Relaxed structures from a DFT study of an adlayer of NH2 on Si-terminated MnP-type RhSi(011) (axes b < a < c)

They can include metastable forms and reference structures, such as a clean host or a free molecule. Learned potentials proposed many of the starting structures, and made any amorphous part.

A slab (H24N12Rh48Si48), relaxed in rev-vdW-DF2 with the first 48 atoms held:
132
Lattice="13.2151 0 0 -5.5688 11.9845 0 0 0 25" pbc="T T F"
Si 12.645 1.027 6
Si 5.431 1.414 6
Si 7.949 4.023 6
Si 0.735 4.41 6
Si 3.253 7.019 6
Si 9.255 7.406 6
Si -1.443 10.016 6
Si 4.559 10.403 6
Rh 10.353 0.718 6.726
Rh 1.421 2.201 6.726
Rh 5.657 3.714 6.726
Rh 9.94 5.197 6.726
Rh 0.961 6.71 6.726
Rh 5.244 8.194 6.726
Rh -3.735 9.707 6.726
Rh 0.548 11.19 6.726
Rh 3.475 0.243 6.992
Rh 7.711 1.756 6.992
Rh -1.221 3.239 6.992
Rh 3.015 4.752 6.992
Rh 7.298 6.235 6.992
Rh -1.681 7.748 6.992
Rh 2.602 9.231 6.992
Rh 6.838 10.744 6.992
Si 3.701 2.543 7.718
Si 9.702 2.93 7.718
Si -0.995 5.539 7.718
Si 5.006 5.926 7.718
Si 7.524 8.535 7.718
Si 0.31 8.922 7.718
Si 2.828 11.531 7.718
Si -4.386 11.918 7.718
Si 0.161 2.173 8.795
Si 6.162 2.559 8.795
Si 8.68 5.169 8.795
Si 1.466 5.556 8.795
Si 3.984 8.165 8.795
Si -3.23 8.552 8.795
Si -0.712 11.161 8.795
Si 5.289 11.548 8.795
Rh 6.848 0.35 9.521
Rh 11.084 1.863 9.521
Rh 2.152 3.346 9.521
Rh 6.388 4.859 9.521
Rh -2.544 6.343 9.521
Rh 1.692 7.856 9.521
Rh 5.975 9.339 9.521
Rh -3.004 10.852 9.521
Rh 4.228 1.378 9.719
Rh -0.459 4.381 9.705
Rh 3.732 5.916 9.717
Rh 8.054 7.37 9.705
Rh 3.355 10.37 9.693
Rh 7.555 11.906 9.72
Rh 8.45 2.952 9.831
Rh -0.96 8.914 9.764
Si 9.105 0.707 10.472
Si 1.954 1.065 10.451
Si 4.406 3.71 10.451
Si 10.497 4.097 10.484
Si -0.274 6.711 10.456
Si 5.762 7.06 10.455
Si 8.271 9.698 10.466
Si 1.072 10.064 10.469
Si 5.567 0.356 11.619
Si 11.658 0.787 11.646
Si 9.434 6.374 11.63
Si 0.925 3.394 11.692
Si 6.925 3.739 11.686
Si 2.26 6.735 11.692
Si 4.765 9.372 11.694
Si -2.404 9.751 11.684
Rh 2.445 9.092 12.126
Rh 3.252 0.118 12.234
Rh 7.599 1.494 12.226
Rh -1.436 3.165 12.219
Rh 3.008 4.519 12.201
Rh 7.118 6.107 12.171
Rh -1.727 7.522 12.221
Rh 6.782 10.501 12.185
Rh 0.722 1.165 12.377
Rh 4.962 2.568 12.387
Rh 9.135 4.072 12.414
Rh 0.289 5.595 12.377
Rh 4.53 7.093 12.425
Rh 8.82 8.591 12.417
Rh 4.074 11.561 12.397
Rh -0.121 10.118 12.474
Si 9.948 1.836 13.213
Si 0.588 7.879 13.219
Si 2.702 2.291 13.307
Si 5.193 4.88 13.275
Si 6.548 8.202 13.256
Si -3.943 10.781 13.568
Si 1.923 11.005 13.602
Si -1.848 4.781 13.992
N 7.527 11.094 14.117
N 7.02 0.708 14.168
N -2.014 6.617 14.169
H 6.025 0.875 14.346
H 12.823 0.056 14.413
N 9.596 4.546 14.47
H -2.922 6.953 14.513
H 9.044 5.347 14.784
H -1.272 7.03 14.762
H 7.13 10.397 14.776
H 7.597 1.148 14.896
N 10.03 1.699 14.986
N 2.527 2.41 15.037
H 9.361 3.717 15.03
N 5.415 4.799 15.005
N 0.641 7.747 14.98
N 6.431 8.479 15.019
H -2.214 10.307 15.144
H -0.032 3.769 15.188
H 3.212 9.686 15.176
N 2.529 10.442 15.161
N -3.2 10.577 15.151
H 9.946 0.742 15.336
H 10.826 2.166 15.436
N -0.917 4.244 15.373
H 1.046 6.885 15.351
H 1.061 8.561 15.441
H 5.308 3.922 15.511
H 6.064 5.435 15.464
H 5.566 8.152 15.456
H 2.418 1.563 15.595
H 2.928 3.191 15.554
H 7.225 8.126 15.558
H -3.705 10.072 15.882
H 2.546 11.007 16.009
H -0.885 4.771 16.248

A slab (H24N12Rh48Si48), relaxed in rev-vdW-DF2 with the first 48 atoms held:
132
Lattice="13.2151 0 0 -5.5688 11.9845 0 0 0 25" pbc="T T F"
Si 12.645 1.027 6
Si 5.431 1.414 6
Si 7.949 4.023 6
Si 0.735 4.41 6
Si 3.253 7.019 6
Si 9.255 7.406 6
Si -1.443 10.016 6
Si 4.559 10.403 6
Rh 10.353 0.718 6.726
Rh 1.421 2.201 6.726
Rh 5.657 3.714 6.726
Rh 9.94 5.197 6.726
Rh 0.961 6.71 6.726
Rh 5.244 8.194 6.726
Rh -3.735 9.707 6.726
Rh 0.548 11.19 6.726
Rh 3.475 0.243 6.992
Rh 7.711 1.756 6.992
Rh -1.221 3.239 6.992
Rh 3.015 4.752 6.992
Rh 7.298 6.235 6.992
Rh -1.681 7.748 6.992
Rh 2.602 9.231 6.992
Rh 6.838 10.744 6.992
Si 3.701 2.543 7.718
Si 9.702 2.93 7.718
Si -0.995 5.539 7.718
Si 5.006 5.926 7.718
Si 7.524 8.535 7.718
Si 0.31 8.922 7.718
Si 2.828 11.531 7.718
Si -4.386 11.918 7.718
Si 0.161 2.173 8.795
Si 6.162 2.559 8.795
Si 8.68 5.169 8.795
Si 1.466 5.556 8.795
Si 3.984 8.165 8.795
Si -3.23 8.552 8.795
Si -0.712 11.161 8.795
Si 5.289 11.548 8.795
Rh 6.848 0.35 9.521
Rh 11.084 1.863 9.521
Rh 2.152 3.346 9.521
Rh 6.388 4.859 9.521
Rh -2.544 6.343 9.521
Rh 1.692 7.856 9.521
Rh 5.975 9.339 9.521
Rh -3.004 10.852 9.521
Rh 4.227 1.371 9.73
Rh -0.471 4.374 9.707
Rh 8.05 7.365 9.695
Rh -0.97 8.901 9.745
Rh 3.354 10.367 9.704
Rh 7.567 11.92 9.739
Rh 8.458 2.963 9.783
Rh 3.726 5.909 9.76
Si 4.398 3.719 10.436
Si -0.278 6.712 10.439
Si 5.767 7.064 10.448
Si 8.253 9.696 10.441
Si 9.108 0.712 10.453
Si 1.96 1.059 10.467
Si 10.484 4.097 10.505
Si 1.077 10.045 10.465
Si 0.875 3.391 11.61
Si 9.425 6.33 11.626
Si 5.62 0.351 11.654
Si 11.654 0.787 11.657
Si 6.946 3.737 11.697
Si 2.244 6.766 11.684
Si 4.745 9.36 11.698
Si -2.445 9.705 11.658
Rh 7.653 1.492 12.19
Rh -1.44 3.138 12.238
Rh 2.94 4.519 12.245
Rh 7.107 6.098 12.162
Rh -1.747 7.495 12.207
Rh 2.427 9.125 12.2
Rh 6.77 10.509 12.175
Rh 3.284 0.045 12.277
Rh 4.957 2.573 12.332
Rh 0.283 5.602 12.349
Rh 0.76 1.179 12.421
Rh 9.137 4.044 12.445
Rh 4.506 7.078 12.404
Rh 8.777 8.55 12.376
Rh -0.184 10.068 12.418
Rh 4.092 11.551 12.382
Si 9.895 1.812 13.241
Si 5.231 4.874 13.225
Si 0.562 7.889 13.215
Si 6.52 8.198 13.237
Si 1.813 11.262 13.272
Si 2.69 2.235 13.376
Si -4.144 10.715 13.467
Si -1.873 4.773 13.976
N -2.075 6.6 14.147
N 7.389 11.079 14.157
N 3.572 0.961 14.328
N 2.454 3.763 14.299
H 12.665 0.041 14.42
H -3.009 6.908 14.442
N 9.614 4.478 14.535
H 4.561 1.059 14.582
H 1.524 4.074 14.595
H -1.378 7.034 14.773
H 6.993 10.366 14.805
H 3.201 4.105 14.924
H 9.05 5.251 14.895
H 3.09 0.288 14.953
N 10.013 1.645 15.008
N 5.27 4.729 14.991
N 0.62 7.697 14.975
N 6.315 8.518 14.988
H -2.445 9.92 14.958
N -3.312 10.463 15.028
N 1.648 11.448 15.009
H 9.426 3.611 15.061
H -0.39 3.508 15.333
N -0.744 4.466 15.312
H 0.77 6.746 15.321
H 5.347 8.474 15.32
H 7.302 0.394 15.416
H 9.636 0.77 15.379
H 5.702 3.884 15.371
H 10.905 1.86 15.458
H 5.622 5.549 15.489
H 1.246 8.342 15.461
H 1.003 10.861 15.537
H 6.909 7.956 15.601
H -3.884 10.104 15.794
H -0.988 4.77 16.259

A slab (H24N12Rh48Si48), relaxed in rev-vdW-DF2 with the first 48 atoms held:
132
Lattice="13.2151 0 0 -5.5688 11.9845 0 0 0 25" pbc="T T F"
Si 12.645 1.027 6
Si 5.431 1.414 6
Si 7.949 4.023 6
Si 0.735 4.41 6
Si 3.253 7.019 6
Si 9.255 7.406 6
Si -1.443 10.016 6
Si 4.559 10.403 6
Rh 10.353 0.718 6.726
Rh 1.421 2.201 6.726
Rh 5.657 3.714 6.726
Rh 9.94 5.197 6.726
Rh 0.961 6.71 6.726
Rh 5.244 8.194 6.726
Rh -3.735 9.707 6.726
Rh 0.548 11.19 6.726
Rh 3.475 0.243 6.992
Rh 7.711 1.756 6.992
Rh -1.221 3.239 6.992
Rh 3.015 4.752 6.992
Rh 7.298 6.235 6.992
Rh -1.681 7.748 6.992
Rh 2.602 9.231 6.992
Rh 6.838 10.744 6.992
Si 3.701 2.543 7.718
Si 9.702 2.93 7.718
Si -0.995 5.539 7.718
Si 5.006 5.926 7.718
Si 7.524 8.535 7.718
Si 0.31 8.922 7.718
Si 2.828 11.531 7.718
Si -4.386 11.918 7.718
Si 0.161 2.173 8.795
Si 6.162 2.559 8.795
Si 8.68 5.169 8.795
Si 1.466 5.556 8.795
Si 3.984 8.165 8.795
Si -3.23 8.552 8.795
Si -0.712 11.161 8.795
Si 5.289 11.548 8.795
Rh 6.848 0.35 9.521
Rh 11.084 1.863 9.521
Rh 2.152 3.346 9.521
Rh 6.388 4.859 9.521
Rh -2.544 6.343 9.521
Rh 1.692 7.856 9.521
Rh 5.975 9.339 9.521
Rh -3.004 10.852 9.521
Rh 4.225 1.371 9.721
Rh -0.47 4.376 9.707
Rh 8.052 7.367 9.698
Rh 3.354 10.37 9.694
Rh 7.565 11.917 9.737
Rh 8.45 2.949 9.829
Rh 3.733 5.909 9.771
Rh -0.96 8.913 9.759
Si 4.413 3.707 10.448
Si -0.274 6.714 10.442
Si 9.106 0.705 10.47
Si 1.969 1.044 10.466
Si 10.49 4.095 10.494
Si 5.77 7.063 10.458
Si 8.266 9.7 10.453
Si 1.073 10.062 10.474
Si 5.558 0.338 11.623
Si 0.868 3.388 11.606
Si 9.441 6.347 11.623
Si 11.656 0.781 11.654
Si 6.925 3.728 11.674
Si 2.264 6.756 11.685
Si 4.772 9.375 11.7
Si -2.402 9.736 11.671
Rh 2.45 9.094 12.132
Rh 7.588 1.485 12.22
Rh -1.455 3.156 12.241
Rh 7.123 6.102 12.164
Rh -1.726 7.506 12.212
Rh 6.798 10.503 12.194
Rh 3.244 0.08 12.308
Rh 2.953 4.516 12.251
Rh 0.301 5.604 12.349
Rh 0.729 1.197 12.397
Rh 4.952 2.559 12.368
Rh 9.127 4.065 12.425
Rh 4.534 7.091 12.434
Rh 8.813 8.556 12.375
Rh 4.073 11.557 12.394
Rh -0.124 10.104 12.479
Si 9.924 1.829 13.213
Si 2.705 2.255 13.225
Si 5.245 4.882 13.233
Si 0.58 7.878 13.216
Si 6.557 8.199 13.258
Si -3.956 10.663 13.56
Si 1.925 10.99 13.607
Si -1.887 4.78 13.982
N 7.56 11.102 14.138
N 7.003 0.689 14.163
N -2.041 6.606 14.159
H 6.002 0.845 14.326
N 2.47 3.677 14.312
H 12.886 0.086 14.382
N 9.576 4.523 14.509
H -2.948 6.952 14.493
H 1.542 3.968 14.638
H 9.024 5.317 14.84
H -1.305 7.017 14.758
H 7.127 10.445 14.812
H 7.567 1.136 14.896
H 3.225 4.015 14.925
N 9.948 1.648 14.995
H 9.337 3.681 15.046
N 5.323 4.716 14.993
N 0.624 7.738 14.973
N 6.495 8.472 15.013
H -2.338 9.732 15.029
N -3.317 10.027 15.086
H 3.231 9.693 15.191
N 2.538 10.44 15.168
H 9.828 0.677 15.296
H -0.438 3.465 15.345
N -0.796 4.42 15.328
H 5.648 3.82 15.359
H 0.911 6.841 15.367
H 1.092 8.517 15.448
H 10.754 2.045 15.485
H 5.78 5.481 15.496
H 5.722 8.056 15.534
H 7.377 8.35 15.516
H -3.443 10.607 15.919
H 2.503 10.98 16.032
H -1 4.751 16.274

A slab (H32N16Rh48Si48), relaxed in rev-vdW-DF2 with the first 48 atoms held:
144
Lattice="13.2151 0 0 -5.5688 11.9845 0 0 0 25" pbc="T T F"
Si 12.645 1.027 6
Si 5.431 1.414 6
Si 7.949 4.023 6
Si 0.735 4.41 6
Si 3.253 7.019 6
Si 9.255 7.406 6
Si -1.443 10.016 6
Si 4.559 10.403 6
Rh 10.353 0.718 6.726
Rh 1.421 2.201 6.726
Rh 5.657 3.714 6.726
Rh 9.94 5.197 6.726
Rh 0.961 6.71 6.726
Rh 5.244 8.194 6.726
Rh -3.735 9.707 6.726
Rh 0.548 11.19 6.726
Rh 3.475 0.243 6.992
Rh 7.711 1.756 6.992
Rh -1.221 3.239 6.992
Rh 3.015 4.752 6.992
Rh 7.298 6.235 6.992
Rh -1.681 7.748 6.992
Rh 2.602 9.231 6.992
Rh 6.838 10.744 6.992
Si 3.701 2.543 7.718
Si 9.702 2.93 7.718
Si -0.995 5.539 7.718
Si 5.006 5.926 7.718
Si 7.524 8.535 7.718
Si 0.31 8.922 7.718
Si 2.828 11.531 7.718
Si -4.386 11.918 7.718
Si 0.161 2.173 8.795
Si 6.162 2.559 8.795
Si 8.68 5.169 8.795
Si 1.466 5.556 8.795
Si 3.984 8.165 8.795
Si -3.23 8.552 8.795
Si -0.712 11.161 8.795
Si 5.289 11.548 8.795
Rh 6.848 0.35 9.521
Rh 11.084 1.863 9.521
Rh 2.152 3.346 9.521
Rh 6.388 4.859 9.521
Rh -2.544 6.343 9.521
Rh 1.692 7.856 9.521
Rh 5.975 9.339 9.521
Rh -3.004 10.852 9.521
Rh 4.233 1.377 9.722
Rh -0.465 4.373 9.696
Rh 8.046 7.361 9.689
Rh 3.352 10.358 9.703
Rh 8.449 2.937 9.821
Rh 3.736 5.931 9.843
Rh -0.946 8.94 9.822
Rh 7.574 11.931 9.781
Si 9.103 0.699 10.447
Si -0.281 6.706 10.445
Si 8.243 9.686 10.437
Si 1.973 1.078 10.476
Si 4.387 3.716 10.466
Si 10.5 4.083 10.488
Si 5.768 7.074 10.47
Si 1.094 10.082 10.488
Si 5.562 0.327 11.596
Si 11.596 0.712 11.614
Si 0.91 3.357 11.601
Si 9.415 6.302 11.598
Si 6.952 3.661 11.65
Si 2.224 6.703 11.693
Si 4.7 9.281 11.689
Si -2.475 9.712 11.669
Rh 7.11 6.058 12.115
Rh 3.226 0.051 12.22
Rh 7.626 1.425 12.238
Rh -1.435 3.113 12.216
Rh -1.777 7.456 12.202
Rh 2.349 9.095 12.201
Rh 6.726 10.422 12.199
Rh 5.016 2.587 12.331
Rh 4.089 11.517 12.34
Rh 0.612 1.035 12.374
Rh 9.138 4.015 12.416
Rh 2.951 4.451 12.42
Rh 0.254 5.539 12.354
Rh 8.782 8.527 12.363
Rh -0.273 10.041 12.427
Rh 4.447 6.995 12.532
Si 9.965 1.785 13.183
Si 5.339 4.827 13.24
Si 0.504 7.792 13.197
Si 6.558 8.109 13.252
Si -4.268 10.732 13.452
Si 2.287 2.475 13.667
Si -1.962 4.731 13.992
Si 1.94 10.686 13.992
N -2.201 6.574 14.117
N 7.337 0.536 14.181
N 3.409 1.18 14.193
N 7.255 10.935 14.21
H -3.158 6.868 14.353
H 6.425 0.852 14.523
H 4.34 1.502 14.481
N 0.801 1.834 14.462
N 9.509 4.435 14.531
N 0.176 10.459 14.535
H 6.889 11.852 14.472
H -0.023 2.427 14.593
N 2.653 3.99 14.575
H 2.847 7.284 14.572
N 3.87 7.266 14.625
H 3.041 0.455 14.846
H 8.054 0.94 14.801
H 8.928 5.216 14.841
H -1.567 7.015 14.795
H 6.876 10.17 14.81
H 1.911 4.597 14.924
H -2.487 10.125 14.908
H -0.318 11.255 14.944
N 10.072 1.565 14.955
H 3.556 4.18 15.043
N 5.52 4.642 15.013
N 0.525 7.656 14.995
N 6.428 8.351 14.999
N -3.361 10.65 15.009
H 9.287 3.59 15.069
H 4.061 6.379 15.11
H -0.054 9.61 15.066
H 3.548 9.414 15.224
H 10.075 0.588 15.266
H 0.925 1.192 15.252
H 6.026 3.794 15.277
H 0.454 6.698 15.344
H 5.478 8.072 15.318
N 3.019 10.293 15.306
H 10.802 2.096 15.442
H -0.124 4.243 15.536
N -1.143 4.276 15.506
H 5.962 5.441 15.478
H 1.29 8.122 15.495
H 7.169 7.951 15.574
H -3.895 10.255 15.788
H 2.82 10.531 16.279
H -1.505 4.648 16.389

A slab (H32N16Rh48Si48), relaxed in rev-vdW-DF2 with the first 48 atoms held:
144
Lattice="13.2151 0 0 -5.5688 11.9845 0 0 0 25" pbc="T T F"
Si 12.645 1.027 6
Si 5.431 1.414 6
Si 7.949 4.023 6
Si 0.735 4.41 6
Si 3.253 7.019 6
Si 9.255 7.406 6
Si -1.443 10.016 6
Si 4.559 10.403 6
Rh 10.353 0.718 6.726
Rh 1.421 2.201 6.726
Rh 5.657 3.714 6.726
Rh 9.94 5.197 6.726
Rh 0.961 6.71 6.726
Rh 5.244 8.194 6.726
Rh -3.735 9.707 6.726
Rh 0.548 11.19 6.726
Rh 3.475 0.243 6.992
Rh 7.711 1.756 6.992
Rh -1.221 3.239 6.992
Rh 3.015 4.752 6.992
Rh 7.298 6.235 6.992
Rh -1.681 7.748 6.992
Rh 2.602 9.231 6.992
Rh 6.838 10.744 6.992
Si 3.701 2.543 7.718
Si 9.702 2.93 7.718
Si -0.995 5.539 7.718
Si 5.006 5.926 7.718
Si 7.524 8.535 7.718
Si 0.31 8.922 7.718
Si 2.828 11.531 7.718
Si -4.386 11.918 7.718
Si 0.161 2.173 8.795
Si 6.162 2.559 8.795
Si 8.68 5.169 8.795
Si 1.466 5.556 8.795
Si 3.984 8.165 8.795
Si -3.23 8.552 8.795
Si -0.712 11.161 8.795
Si 5.289 11.548 8.795
Rh 6.848 0.35 9.521
Rh 11.084 1.863 9.521
Rh 2.152 3.346 9.521
Rh 6.388 4.859 9.521
Rh -2.544 6.343 9.521
Rh 1.692 7.856 9.521
Rh 5.975 9.339 9.521
Rh -3.004 10.852 9.521
Rh 4.221 1.37 9.715
Rh -0.469 4.369 9.707
Rh 8.047 7.362 9.688
Rh 3.348 10.359 9.704
Rh 8.445 2.942 9.821
Rh 3.737 5.93 9.806
Rh -0.941 8.944 9.826
Rh 7.577 11.942 9.789
Si 9.106 0.705 10.445
Si -0.275 6.705 10.445
Si 8.253 9.693 10.43
Si 1.969 1.081 10.483
Si 4.397 3.71 10.459
Si 10.498 4.076 10.5
Si 5.763 7.076 10.457
Si 1.097 10.082 10.504
Si 5.519 0.305 11.611
Si 11.617 0.716 11.633
Si 0.883 3.337 11.627
Si 9.413 6.293 11.592
Si 6.91 3.663 11.665
Si 2.238 6.693 11.68
Si 4.695 9.305 11.675
Si -2.469 9.704 11.654
Rh 7.104 6.058 12.107
Rh 7.588 1.43 12.205
Rh -1.774 7.451 12.202
Rh 2.358 9.109 12.226
Rh 6.731 10.386 12.17
Rh 3.172 0.087 12.252
Rh 4.934 2.511 12.344
Rh 11.757 3.129 12.26
Rh 2.925 4.446 12.257
Rh 0.252 5.535 12.345
Rh 8.787 8.508 12.348
Rh 4.077 11.531 12.347
Rh 0.612 1.102 12.39
Rh 9.11 4.02 12.413
Rh -0.278 10.04 12.448
Rh 4.458 7.021 12.517
Si 9.944 1.788 13.194
Si 5.288 4.839 13.209
Si 0.528 7.783 13.197
Si 6.57 8.104 13.249
Si -4.06 10.618 13.522
Si 3.007 1.87 13.969
Si -1.925 4.782 13.99
Si 1.959 10.804 13.98
N 7.197 0.638 14.147
N -2.186 6.611 14.135
N 7.416 10.911 14.133
N 2.733 3.672 14.252
H 6.243 0.907 14.431
N 1.237 1.528 14.414
H -3.143 6.904 14.367
H 7.074 11.834 14.414
N 9.539 4.46 14.504
N 0.234 10.451 14.543
N 3.901 7.188 14.627
H 3.302 8.024 14.601
H 1.834 3.959 14.655
H 7.854 1.091 14.794
H 3.512 4.087 14.802
H 3.22 6.432 14.78
H -1.543 7.066 14.797
H 7.018 10.174 14.754
H 0.717 2.291 14.854
H 8.96 5.229 14.851
H 1.18 0.703 15.024
N 9.982 1.58 14.968
H 9.337 3.603 15.033
N 5.348 4.659 14.97
N 0.541 7.582 14.979
N 6.434 8.343 14.997
H -0.281 11.236 14.953
H 0.06 9.588 15.074
H -2.353 10.026 15.056
N -3.293 10.427 15.124
H 9.828 0.614 15.285
H 5.985 3.953 15.338
H 0.422 6.602 15.266
H 5.549 7.885 15.311
H 3.801 9.89 15.29
N 3.042 10.568 15.349
N 3.986 1.383 15.382
N -0.905 4.585 15.44
H 10.776 1.987 15.466
H 5.412 5.544 15.482
H 1.369 7.948 15.458
H 7.229 8.006 15.541
H -0.49 3.663 15.569
H 3.666 0.472 15.736
H -3.829 9.899 15.82
H 4.007 2.045 16.163
H -1.29 4.897 16.337
H 2.729 10.692 16.313

A slab (H32N16Rh48Si48), relaxed in rev-vdW-DF2 with the first 48 atoms held:
144
Lattice="13.2151 0 0 -5.5688 11.9845 0 0 0 25" pbc="T T F"
Si 12.645 1.027 6
Si 5.431 1.414 6
Si 7.949 4.023 6
Si 0.735 4.41 6
Si 3.253 7.019 6
Si 9.255 7.406 6
Si -1.443 10.016 6
Si 4.559 10.403 6
Rh 10.353 0.718 6.726
Rh 1.421 2.201 6.726
Rh 5.657 3.714 6.726
Rh 9.94 5.197 6.726
Rh 0.961 6.71 6.726
Rh 5.244 8.194 6.726
Rh -3.735 9.707 6.726
Rh 0.548 11.19 6.726
Rh 3.475 0.243 6.992
Rh 7.711 1.756 6.992
Rh -1.221 3.239 6.992
Rh 3.015 4.752 6.992
Rh 7.298 6.235 6.992
Rh -1.681 7.748 6.992
Rh 2.602 9.231 6.992
Rh 6.838 10.744 6.992
Si 3.701 2.543 7.718
Si 9.702 2.93 7.718
Si -0.995 5.539 7.718
Si 5.006 5.926 7.718
Si 7.524 8.535 7.718
Si 0.31 8.922 7.718
Si 2.828 11.531 7.718
Si -4.386 11.918 7.718
Si 0.161 2.173 8.795
Si 6.162 2.559 8.795
Si 8.68 5.169 8.795
Si 1.466 5.556 8.795
Si 3.984 8.165 8.795
Si -3.23 8.552 8.795
Si -0.712 11.161 8.795
Si 5.289 11.548 8.795
Rh 6.848 0.35 9.521
Rh 11.084 1.863 9.521
Rh 2.152 3.346 9.521
Rh 6.388 4.859 9.521
Rh -2.544 6.343 9.521
Rh 1.692 7.856 9.521
Rh 5.975 9.339 9.521
Rh -3.004 10.852 9.521
Rh 4.231 1.373 9.722
Rh -0.469 4.369 9.699
Rh 8.054 7.366 9.722
Rh 3.354 10.361 9.699
Rh 8.45 2.94 9.823
Rh 3.739 5.934 9.832
Rh -0.942 8.932 9.823
Rh 7.562 11.926 9.832
Si 9.105 0.708 10.449
Si 4.39 3.715 10.437
Si -0.287 6.7 10.45
Si 8.213 9.708 10.437
Si 1.974 1.077 10.496
Si 10.499 4.082 10.489
Si 5.797 7.07 10.496
Si 1.107 10.075 10.489
Si 5.604 0.318 11.588
Si 0.883 3.328 11.589
Si 9.427 6.311 11.589
Si 4.707 9.32 11.589
Si 11.587 0.707 11.669
Si 6.971 3.704 11.653
Si 2.195 6.699 11.669
Si -2.42 9.696 11.654
Rh 3.274 0.064 12.216
Rh 7.636 1.45 12.235
Rh 11.769 3.099 12.227
Rh 7.097 6.056 12.216
Rh -1.756 7.442 12.236
Rh 2.378 9.091 12.226
Rh 5.037 2.592 12.297
Rh 8.861 8.585 12.297
Rh 0.606 0.989 12.416
Rh 9.15 4.037 12.422
Rh 2.935 4.444 12.367
Rh 0.248 5.518 12.354
Rh 4.429 6.981 12.416
Rh -0.241 10.03 12.422
Rh 6.758 10.437 12.367
Rh 4.071 11.511 12.353
Si 9.944 1.783 13.21
Si 5.242 4.81 13.195
Si 0.552 7.776 13.209
Si -4.149 10.802 13.195
Si 2.171 2.466 13.647
Si 5.994 8.459 13.647
Si -1.892 4.736 14.014
Si 1.928 10.728 14.011
N 7.282 0.588 14.174
N 3.409 1.274 14.2
N -2.106 6.581 14.177
N 7.232 7.266 14.2
H 4.311 1.714 14.437
H 8.134 7.705 14.437
H 6.351 0.883 14.49
N 0.728 1.822 14.526
N 2.549 4.01 14.497
N 9.554 4.476 14.518
H -3.035 6.876 14.496
N 4.551 7.816 14.525
N 6.373 10.003 14.498
N 0.16 10.467 14.52
H -0.138 2.368 14.559
H 3.685 8.362 14.557
H 7.966 1.013 14.814
H 1.814 4.658 14.785
H -1.419 7.005 14.814
H 5.64 10.652 14.785
H 9.015 5.269 14.87
H -0.379 11.26 14.873
H 3.137 0.635 14.956
N 10.022 1.655 15.002
H 3.442 4.167 14.994
N 5.374 4.614 14.986
H 6.959 6.626 14.956
N 0.634 7.65 15.001
H 7.267 10.159 14.994
N -4.016 10.605 14.986
H 9.331 3.635 15.064
H -0.065 9.625 15.065
H 6.034 3.887 15.271
H -3.356 9.878 15.269
H 10.001 0.701 15.366
H 0.806 1.24 15.364
H 0.625 6.695 15.365
H 4.628 7.234 15.363
H 1.398 8.172 15.447
H 10.79 2.169 15.45
N 2.695 10.245 15.547
H -0.119 4.132 15.606
N -1.13 4.252 15.552
H 5.476 5.412 15.617
H 3.706 10.129 15.599
H -3.914 11.403 15.618
H -1.48 4.666 16.421
H 2.344 10.657 16.417
